Relaxed structures: Fm-3m YN(100) on Fd-3m Si(100)

5 cells of YN(100) on 4 of Si(100), with [031] along [011]; the film is strained by −0.6% and −0.6% in the plane and +0.5% along its normal. The learned potential PET-MAD placed the film on the substrate, for up to three pairs of terminations. DFT then relaxed up to 6 Å on each side of the interface, with the rest of the substrate held and the rest of the film rigid, and the same atoms of each slab alone.

The interface (8 H, 50 N, 68 Si and 50 Y atoms), relaxed in r2SCAN+rVV10:
176
Lattice="7.6806 0 0 0 7.6806 0 0 0 60.48" pbc="T T F"
H 1.923 1.66 6.597
H 5.763 1.66 6.597
H 1.923 5.5 6.597
H 5.763 5.5 6.597
H 1.915 3.691 7.747
H 5.755 3.691 7.747
H 1.915 7.531 7.747
H 5.755 7.531 7.747
Si 1.92 2.223 7.971
Si 5.76 2.223 7.971
Si 1.92 6.063 7.971
Si 5.76 6.063 7.971
Si 3.839 1.895 9.262
Si 7.679 1.895 9.262
Si 3.839 5.736 9.262
Si 7.679 5.736 9.262
Si 0 3.818 10.619
Si 3.841 3.818 10.619
Si 0 7.658 10.619
Si 3.841 7.658 10.619
Si 1.92 0.002 11.975
Si 5.76 0.002 11.975
Si 1.92 3.842 11.975
Si 5.76 3.842 11.975
Si 1.92 1.92 13.329
Si 5.76 1.92 13.329
Si 1.92 5.76 13.329
Si 5.76 5.76 13.329
Si 0 1.92 14.687
Si 3.84 1.92 14.687
Si 0 5.76 14.687
Si 3.84 5.76 14.687
Si 0 0 16.045
Si 3.84 0 16.045
Si 0 3.84 16.045
Si 3.84 3.84 16.045
Si 1.92 0 17.402
Si 5.76 0 17.402
Si 1.92 3.84 17.402
Si 5.76 3.84 17.402
Si 1.92 1.92 18.76
Si 5.76 1.92 18.76
Si 1.92 5.76 18.76
Si 5.76 5.76 18.76
Si 0 1.92 20.118
Si 3.84 1.92 20.118
Si 0 5.76 20.118
Si 3.84 5.76 20.118
Si 0 0 21.476
Si 3.84 0 21.476
Si 0 3.84 21.476
Si 3.84 3.84 21.476
Si 1.92 0 22.834
Si 5.76 0 22.834
Si 1.92 3.84 22.834
Si 5.76 3.84 22.834
Si 1.92 1.92 24.191
Si 5.76 1.92 24.191
Si 1.92 5.76 24.191
Si 5.76 5.76 24.191
Si 3.88 1.883 25.506
Si 7.641 5.794 25.506
Si 7.635 1.905 25.613
Si 3.886 5.772 25.613
Si 3.926 3.753 26.869
Si 7.593 3.924 26.869
Si 3.929 0.065 26.978
Si 7.59 7.612 26.978
Si 1.919 3.838 28.018
Si 1.92 7.678 28.142
Si 5.76 3.835 28.424
Si 5.759 7.678 28.587
Si 1.508 1.979 29.3
Si 2.331 5.697 29.298
Si 6.731 2.048 29.778
Si 4.789 5.622 29.777
N 6.508 2.26 31.571
N 5.011 5.406 31.57
Y 4.033 2.998 31.699
Y 7.486 4.666 31.7
Y 5.76 7.673 31.869
Y 1.191 1.46 31.985
Y 2.649 6.201 31.986
N 3.487 0.749 32.079
N 1.92 3.834 32.117
N 0.351 6.915 32.079
Y 6.521 2.322 34.323
N 4.266 3.085 34.268
Y 1.919 3.831 34.346
N 7.253 4.578 34.267
Y 4.998 5.341 34.323
N 5.759 7.672 34.29
Y 3.482 0.77 34.359
N 1.119 1.537 34.373
N 2.72 6.127 34.374
Y 0.357 6.893 34.359
N 3.455 0.759 36.785
Y 1.151 1.527 36.785
N 6.528 2.295 36.785
Y 4.223 3.063 36.785
N 1.919 3.831 36.785
Y 7.296 4.599 36.785
N 4.992 5.368 36.785
Y 2.687 6.136 36.785
N 0.383 6.904 36.785
Y 5.76 7.672 36.785
Y 3.455 0.759 39.24
N 1.151 1.527 39.24
Y 6.528 2.295 39.24
N 4.223 3.063 39.24
Y 1.919 3.831 39.24
N 7.296 4.599 39.24
Y 4.992 5.368 39.24
N 2.687 6.136 39.24
Y 0.383 6.904 39.24
N 5.76 7.672 39.24
N 3.455 0.759 41.694
Y 1.151 1.527 41.694
N 6.528 2.295 41.694
Y 4.223 3.063 41.694
N 1.919 3.831 41.694
Y 7.296 4.599 41.694
N 4.992 5.368 41.694
Y 2.687 6.136 41.694
N 0.383 6.904 41.694
Y 5.76 7.672 41.694
Y 3.455 0.759 44.149
N 1.151 1.527 44.149
Y 6.528 2.295 44.149
N 4.223 3.063 44.149
Y 1.919 3.831 44.149
N 7.296 4.599 44.149
Y 4.992 5.368 44.149
N 2.687 6.136 44.149
Y 0.383 6.904 44.149
N 5.76 7.672 44.149
N 3.455 0.759 46.604
Y 1.151 1.527 46.604
N 6.528 2.295 46.604
Y 4.223 3.063 46.604
N 1.919 3.831 46.604
Y 7.296 4.599 46.604
N 4.992 5.368 46.604
Y 2.687 6.136 46.604
N 0.383 6.904 46.604
Y 5.76 7.672 46.604
Y 3.455 0.759 49.058
N 1.151 1.527 49.058
Y 6.528 2.295 49.058
N 4.223 3.063 49.058
Y 1.919 3.831 49.058
N 7.296 4.599 49.058
Y 4.992 5.368 49.058
N 2.687 6.136 49.058
Y 0.383 6.904 49.058
N 5.76 7.672 49.058
N 3.453 0.758 51.533
Y 1.153 1.526 51.516
N 6.525 2.294 51.533
Y 4.225 3.062 51.516
N 1.917 3.83 51.533
Y 7.298 4.598 51.516
N 4.989 5.366 51.533
Y 2.689 6.134 51.516
N 0.381 6.902 51.533
Y 5.761 7.67 51.516
Y 3.455 0.755 53.907
N 1.149 1.523 53.867
Y 6.527 2.291 53.907
N 4.221 3.059 53.867
Y 1.919 3.827 53.907
N 7.293 4.596 53.867
Y 4.991 5.363 53.907
N 2.685 6.132 53.867
Y 0.382 6.899 53.907
N 5.757 7.668 53.867

The strained slab of Fm-3m YN(100) alone (50 N and 50 Y atoms), relaxed in r2SCAN+rVV10:
100
Lattice="7.6806 0 0 0 7.6806 0 0 0 35.84" pbc="T T F"
Y 1.152 1.523 6.94
Y 4.224 3.059 6.94
Y 7.297 4.595 6.94
Y 2.689 6.131 6.94
Y 5.761 7.668 6.94
N 3.455 0.755 6.987
N 6.527 2.291 6.987
N 1.919 3.828 6.987
N 4.99 5.364 6.987
N 0.383 6.9 6.987
Y 3.456 0.755 9.333
N 1.152 1.523 9.315
Y 6.529 2.291 9.333
N 4.224 3.06 9.315
Y 1.92 3.827 9.333
N 7.296 4.596 9.315
Y 4.992 5.363 9.333
N 2.688 6.132 9.315
Y 0.384 6.899 9.333
N 5.76 7.668 9.315
N 3.456 0.756 11.786
Y 1.152 1.524 11.786
N 6.529 2.292 11.786
Y 4.224 3.06 11.786
N 1.92 3.828 11.786
Y 7.297 4.596 11.786
N 4.992 5.364 11.786
Y 2.688 6.132 11.786
N 0.384 6.9 11.786
Y 5.761 7.668 11.786
Y 3.456 0.756 14.241
N 1.152 1.524 14.241
Y 6.529 2.292 14.241
N 4.224 3.06 14.241
Y 1.92 3.828 14.241
N 7.297 4.596 14.241
Y 4.992 5.364 14.241
N 2.688 6.132 14.241
Y 0.384 6.9 14.241
N 5.761 7.668 14.241
N 3.456 0.756 16.695
Y 1.152 1.524 16.695
N 6.529 2.292 16.695
Y 4.224 3.06 16.695
N 1.92 3.828 16.695
Y 7.297 4.596 16.695
N 4.992 5.364 16.695
Y 2.688 6.132 16.695
N 0.384 6.9 16.695
Y 5.761 7.668 16.695
Y 3.456 0.756 19.15
N 1.152 1.524 19.15
Y 6.529 2.292 19.15
N 4.224 3.06 19.15
Y 1.92 3.828 19.15
N 7.297 4.596 19.15
Y 4.992 5.364 19.15
N 2.688 6.132 19.15
Y 0.384 6.9 19.15
N 5.761 7.668 19.15
N 3.456 0.756 21.605
Y 1.152 1.524 21.605
N 6.529 2.292 21.605
Y 4.224 3.06 21.605
N 1.92 3.828 21.605
Y 7.297 4.596 21.605
N 4.992 5.364 21.605
Y 2.688 6.132 21.605
N 0.384 6.9 21.605
Y 5.761 7.668 21.605
Y 3.456 0.756 24.059
N 1.152 1.524 24.059
Y 6.529 2.292 24.059
N 4.224 3.06 24.059
Y 1.92 3.828 24.059
N 7.297 4.596 24.059
Y 4.992 5.364 24.059
N 2.688 6.132 24.059
Y 0.384 6.9 24.059
N 5.761 7.668 24.059
N 3.454 0.755 26.534
Y 1.154 1.523 26.517
N 6.526 2.291 26.534
Y 4.226 3.059 26.517
N 1.918 3.827 26.534
Y 7.298 4.595 26.517
N 4.99 5.363 26.534
Y 2.69 6.131 26.517
N 0.382 6.899 26.534
Y 5.762 7.667 26.517
Y 3.456 0.752 28.907
N 1.15 1.52 28.867
Y 6.528 2.288 28.907
N 4.222 3.056 28.867
Y 1.919 3.824 28.907
N 7.294 4.592 28.867
Y 4.992 5.36 28.907
N 2.686 6.128 28.867
Y 0.383 6.896 28.907
N 5.758 7.664 28.867
